Relaxed surfaces of Si4GaTe (R3m)

Miller indices refer to the conventional cell with roughly a = 3.9 Å, c = 63.6 Å. A slab's termination, or an adsorbate's site, needn't be the most stable one. Unless it was free, the lattice is the bulk crystal's, which may come from another functional.

A (0001) slab (2 Ga, 8 Si and 2 Te atoms), relaxed in r2SCAN+D4:
12
Lattice="3.898 0 0 -1.949 3.3758 0 0 0 31.8088" pbc="T T F"
Te 0 0 7.13
Ga 1.949 1.125 8.46
Si 1.949 1.125 10.844
Si 0 2.251 11.599
Si 0 2.251 13.951
Si 0 0 14.717
Si 0 0 17.092
Si 0 2.251 17.858
Si 0 2.251 20.21
Si 1.949 1.125 20.965
Ga 1.949 1.125 23.349
Te 0 0 24.679
